Relaxed crystal structures

Ag2InGaO4 (P2/m), relaxed in r2SCAN:
{"group": "P2/m", "cell": {"a": 5.449, "b": 3.132, "c": 6.521, "beta": 106.5}, "sites": [["In", "1a", 0, 0, 0], ["Ga", "1e", 0.5, 0.5, 0], ["Ag", "1g", 0.5, 0, 0.5], ["Ag", "1f", 0, 0.5, 0.5], ["O", "2m", 0.4074, 0, 0.1652], ["O", "2n", 0.8664, 0.5, 0.1668]]}

MgInF5 (C2/c), relaxed in r2SCAN:
{"group": "C2/c", "cell": {"a": 8.148, "b": 7.655, "c": 7.827, "beta": 125.11}, "sites": [["In", "4a", 0, 0, 0], ["Mg", "4b", 0, 0.5, 0], ["F", "4e", 0, 0.0793, 0.25], ["F", "8f", 0.3111, 0.9739, 0.1936], ["F", "8f", 0.0265, 0.2613, 0.9604]]}
